Relaxed structures: P6222 NbSi2(0001) on Fm-3m Cu(100)

5 cells of NbSi2(0001) on 15 of Cu(100), with [1-100] along [01-2]; the film is strained by +0.1% and −3.7% in the plane and +0.9% along its normal. The learned potential PET-MAD placed the film on the substrate, for up to three pairs of terminations. DFT then relaxed up to 6 Å on each side of the interface, with the rest of the substrate held and the rest of the film rigid, and the same atoms of each slab alone.

The interface (105 Cu, 30 Nb and 60 Si atoms), relaxed in r2SCAN+rVV10:
195
Lattice="2.5239 7.5718 0 -12.6197 0 0 0 0 38.4" pbc="T T F"
Cu -10.096 2.523 7.353
Cu -7.572 2.523 7.353
Cu -5.048 2.523 7.353
Cu -2.524 2.523 7.353
Cu 0 2.523 7.353
Cu -10.096 5.047 7.353
Cu -7.572 5.047 7.353
Cu -5.048 5.047 7.353
Cu -2.524 5.047 7.353
Cu 0 5.047 7.353
Cu -7.572 7.57 7.353
Cu -5.048 7.57 7.353
Cu -2.524 7.57 7.353
Cu 0 7.57 7.353
Cu 2.524 7.57 7.353
Cu -11.358 1.261 9.071
Cu -8.834 1.261 9.071
Cu -6.31 1.261 9.071
Cu -3.787 1.261 9.071
Cu -1.263 1.261 9.071
Cu -8.834 3.784 9.071
Cu -6.31 3.784 9.071
Cu -3.787 3.784 9.071
Cu -1.263 3.784 9.071
Cu 1.261 3.784 9.071
Cu -8.834 6.308 9.071
Cu -6.311 6.308 9.071
Cu -3.787 6.308 9.071
Cu -1.263 6.308 9.071
Cu 1.261 6.308 9.071
Cu -10.095 0.001 10.849
Cu -7.571 0.001 10.849
Cu -5.047 0.001 10.849
Cu -2.523 0.001 10.849
Cu 0.001 0.001 10.849
Cu -10.095 2.525 10.849
Cu -7.571 2.525 10.849
Cu -5.047 2.525 10.849
Cu -2.523 2.525 10.849
Cu 0.001 2.525 10.849
Cu -10.095 5.049 10.849
Cu -7.571 5.049 10.849
Cu -5.047 5.049 10.849
Cu -2.523 5.049 10.849
Cu 0.001 5.049 10.849
Cu -11.358 1.262 12.603
Cu -8.834 1.262 12.603
Cu -6.31 1.262 12.603
Cu -3.786 1.262 12.603
Cu -1.262 1.262 12.603
Cu -8.834 3.786 12.603
Cu -6.31 3.786 12.603
Cu -3.786 3.786 12.603
Cu -1.262 3.786 12.603
Cu 1.262 3.786 12.603
Cu -8.834 6.31 12.603
Cu -6.31 6.31 12.603
Cu -3.786 6.31 12.603
Cu -1.262 6.31 12.603
Cu 1.262 6.31 12.603
Cu -12.616 0.003 14.415
Cu -7.578 0.003 14.37
Cu -5.043 0.05 14.367
Cu -2.515 0.061 14.414
Cu -10.1 2.474 14.367
Cu -7.561 2.52 14.371
Cu -4.998 2.548 14.399
Cu -2.529 2.522 14.414
Cu -0.008 2.464 14.411
Cu -10.097 5.014 14.39
Cu -7.596 5.024 14.383
Cu -5.025 5.071 14.384
Cu -2.527 5.084 14.392
Cu -0.002 5.051 14.377
Cu -7.619 7.551 14.395
Cu -8.866 1.233 16.102
Cu -6.263 1.29 16.105
Cu -11.313 3.649 16.105
Cu -6.263 3.805 16.106
Cu -1.259 3.771 16.071
Cu -6.36 6.294 16.102
Cu 1.254 6.325 16.081
Cu -1.314 6.453 16.111
Cu -8.842 3.685 16.195
Cu -3.714 3.895 16.229
Cu -8.91 6.211 16.214
Cu -3.788 6.408 16.203
Cu -11.385 1.149 16.346
Cu -3.743 1.382 16.349
Cu -1.254 1.262 16.371
Cu -0.008 5.044 17.556
Cu -7.7 0.055 17.859
Cu -7.427 2.478 17.853
Cu -7.587 4.936 17.881
Cu -5.088 5.168 17.896
Cu -5.012 2.751 17.989
Cu -7.593 7.348 17.981
Cu 0.32 2.63 18.134
Cu -2.234 2.928 18.075
Cu -10.212 4.599 18.067
Cu -2.422 5.489 18.066
Cu 2.263 7.168 18.074
Cu -0.287 7.467 18.127
Cu -5.279 0.352 18.188
Cu -9.836 2.169 18.19
Si -8.782 0.919 19.927
Si -6.33 1.604 19.923
Si -5.298 4.055 20.029
Nb 0.02 5.044 20.047
Si -7.266 6.036 20.014
Si -1.587 0.003 20.083
Nb -11.534 0.561 20.139
Nb -3.574 1.957 20.139
Si -0.905 2.517 20.085
Si -10.82 3.114 20.078
Si -2.718 4.461 20.119
Si -9.859 5.629 20.114
Si -1.76 6.972 20.071
Nb -8.145 3.569 20.159
Nb -4.432 6.524 20.16
Si -6.549 0.25 22.303
Si -4.009 0.737 22.31
Nb -1.243 1.259 22.328
Si -11.097 1.781 22.311
Si -8.556 2.27 22.302
Nb -5.798 2.768 22.293
Si -3.032 3.252 22.312
Si -0.475 3.789 22.276
Nb -10.321 4.3 22.349
Si -7.563 4.799 22.311
Si -5.018 5.293 22.312
Nb -2.259 5.791 22.35
Si 0.514 6.302 22.275
Si -9.549 6.837 22.311
Nb -6.784 7.323 22.29
Si -0.329 0.199 24.523
Si -10.231 0.802 24.509
Nb -7.552 1.26 24.511
Si -4.874 1.717 24.51
Si -2.156 2.32 24.523
Nb 0.525 2.778 24.51
Si -9.412 3.227 24.519
Si -6.699 3.831 24.508
Nb -4.02 4.286 24.509
Si -1.333 4.734 24.522
Si 1.372 5.356 24.522
Nb -8.561 5.805 24.509
Si -5.883 6.261 24.508
Si -3.17 6.865 24.519
Nb -0.486 7.312 24.51
Nb -11.591 0.502 26.713
Si -8.941 1.047 26.724
Si -6.164 1.473 26.726
Nb -3.514 2.016 26.713
Si -0.864 2.562 26.724
Si -10.707 2.988 26.726
Nb -8.058 3.531 26.713
Si -5.407 4.076 26.724
Si -2.63 4.502 26.726
Nb 0.019 5.045 26.713
Si -9.951 5.59 26.724
Si -7.173 6.016 26.726
Nb -4.524 6.559 26.713
Si -1.874 7.105 26.724
Si 0.903 7.531 26.726
Si -6.565 0.257 28.922
Si -3.994 0.752 28.922
Nb -1.242 1.262 28.925
Si -11.108 1.771 28.922
Si -8.537 2.267 28.922
Nb -5.785 2.776 28.925
Si -3.032 3.286 28.922
Si -0.461 3.781 28.922
Nb -10.328 4.291 28.925
Si -7.575 4.8 28.922
Si -5.004 5.295 28.922
Nb -2.252 5.805 28.925
Si 0.502 6.314 28.922
Si -9.547 6.81 28.922
Nb -6.795 7.319 28.925
Si -0.27 0.202 31.129
Si -10.28 0.815 31.138
Nb -7.547 1.263 31.069
Si -4.813 1.716 31.129
Si -2.204 2.329 31.138
Nb 0.53 2.777 31.069
Si -9.356 3.23 31.129
Si -6.747 3.844 31.138
Nb -4.013 4.292 31.069
Si -1.28 4.745 31.129
Si 1.33 5.358 31.138
Nb -8.556 5.806 31.069
Si -5.823 6.259 31.129
Si -3.213 6.872 31.138
Nb -0.48 7.321 31.069

The strained slab of P6222 NbSi2(0001) alone (30 Nb and 60 Si atoms), relaxed in r2SCAN+rVV10:
90
Lattice="2.5239 7.5718 0 -12.6197 0 0 0 0 25.6" pbc="T T F"
Si -1.326 2.229 6.884
Si -1.619 6.5 6.885
Si -6.407 1.763 7.112
Si -10.405 3.103 7.103
Si -7.457 6.341 7.147
Si -8.87 1.024 7.18
Si -5.259 3.957 7.213
Si -2.709 4.321 7.209
Si -9.926 5.593 7.208
Si 0.723 7.372 7.238
Nb -11.743 0.76 7.328
Nb -4.289 6.58 7.299
Nb -3.77 1.681 7.379
Nb -7.987 3.737 7.356
Nb 0.065 4.621 7.362
Nb -1.275 1.228 9.443
Si -5.019 5.309 9.426
Nb -2.272 5.759 9.438
Si -9.539 6.852 9.447
Si -6.559 0.269 9.459
Si -11.094 1.824 9.507
Si -8.528 2.314 9.453
Nb -5.806 2.786 9.537
Si -3.079 3.212 9.451
Nb -10.284 4.317 9.512
Si -7.535 4.857 9.528
Si 0.493 6.233 9.464
Nb -6.774 7.369 9.492
Si -4.015 0.731 9.631
Si -0.498 3.74 9.593
Si -0.337 0.204 11.674
Si -10.228 0.821 11.685
Nb -7.55 1.269 11.682
Si -4.887 1.719 11.72
Si -2.158 2.297 11.692
Nb 0.526 2.773 11.723
Si -9.405 3.236 11.697
Si -6.699 3.853 11.703
Nb -4.019 4.286 11.674
Si -1.363 4.746 11.695
Si 1.383 5.348 11.698
Nb -8.569 5.831 11.689
Si -5.869 6.269 11.679
Si -3.168 6.847 11.669
Nb -0.478 7.287 11.708
Nb -11.592 0.503 13.892
Si -8.942 1.048 13.903
Si -6.164 1.474 13.906
Nb -3.515 2.017 13.892
Si -0.865 2.562 13.903
Si -10.707 2.988 13.906
Nb -8.058 3.531 13.892
Si -5.408 4.077 13.903
Si -2.631 4.503 13.906
Nb 0.018 5.046 13.892
Si -9.951 5.591 13.903
Si -7.174 6.017 13.906
Nb -4.525 6.56 13.892
Si -1.875 7.106 13.903
Si 0.903 7.531 13.906
Si -6.566 0.258 16.101
Si -3.995 0.753 16.101
Nb -1.243 1.263 16.105
Si -11.109 1.772 16.101
Si -8.538 2.267 16.101
Nb -5.786 2.777 16.105
Si -3.033 3.286 16.101
Si -0.461 3.782 16.101
Nb -10.329 4.292 16.105
Si -7.576 4.801 16.101
Si -5.004 5.296 16.101
Nb -2.252 5.806 16.105
Si 0.501 6.315 16.101
Si -9.547 6.81 16.101
Nb -6.795 7.32 16.105
Nb -7.547 1.264 18.249
Nb 0.529 2.778 18.249
Nb -4.014 4.293 18.249
Nb -8.557 5.807 18.249
Nb -0.48 7.321 18.249
Si -0.271 0.202 18.309
Si -10.281 0.816 18.317
Si -4.814 1.717 18.309
Si -2.204 2.33 18.317
Si -9.357 3.231 18.309
Si -6.747 3.844 18.317
Si -1.28 4.745 18.309
Si 1.329 5.359 18.317
Si -5.823 6.26 18.309
Si -3.214 6.873 18.317
